Relaxed crystal structures

Lu2CSe (P63/mmc), relaxed in r2SCAN:
{"group": "P6_3/mmc", "cell": {"a": 3.654, "c": 12.853}, "sites": [["Lu", "4f", "1/3", "2/3", 0.5991], ["C", "2a", 0, 0, 0], ["Se", "2c", "1/3", "2/3", 0.25]]}

Lu2CSe (R-3m), relaxed in r2SCAN:
{"group": "R-3m", "cell": {"a": 3.656, "c": 19.17}, "sites": [["Lu", "6c", 0, 0, 0.2667], ["C", "3a", 0, 0, 0], ["Se", "3b", 0, 0, 0.5]]}
